Relaxed structures: AgIn2 with Bi on 2 of 16 In sites

The cell and atoms relaxed within their starting symmetry. The learned potential PET-MAD chose the sites of any additives.

The crystal (Ag8Bi2In14), relaxed in r2SCAN:
{"group": "C2", "cell": {"a": 11.447, "b": 13.91, "c": 8.995, "beta": 129.46}, "sites": [["Ag", "2a", 0, 0.1155, 0], ["Ag", "2a", 0, 0.6303, 0], ["Ag", "2b", 0, 0.3843, 0.5], ["Ag", "2b", 0, 0.8766, 0.5], ["Ag", "4c", 0.2434, 0.8795, 0.4883], ["Ag", "4c", 0.2441, 0.6231, 0.9916], ["Bi", "4c", 0.0509, 0.2011, 0.3482], ["In", "4c", 0.0455, 0.7049, 0.3442], ["In", "4c", 0.0456, 0.4521, 0.8457], ["In", "4c", 0.0528, 0.9512, 0.8483], ["In", "4c", 0.2002, 0.5506, 0.6518], ["In", "4c", 0.2036, 0.295, 0.1581], ["In", "4c", 0.2051, 0.7981, 0.1567], ["In", "4c", 0.2128, 0.041, 0.6714]]}
